Relaxed crystal structures

ScVO (P4/nmm), relaxed in r2SCAN:
{"group": "P4/nmm", "origin": 2, "cell": {"a": 3.133, "c": 7.365}, "sites": [["Sc", "2c", 0.25, 0.25, 0.1693], ["V", "2c", 0.25, 0.25, 0.5712], ["O", "2c", 0.25, 0.25, 0.8638]]}
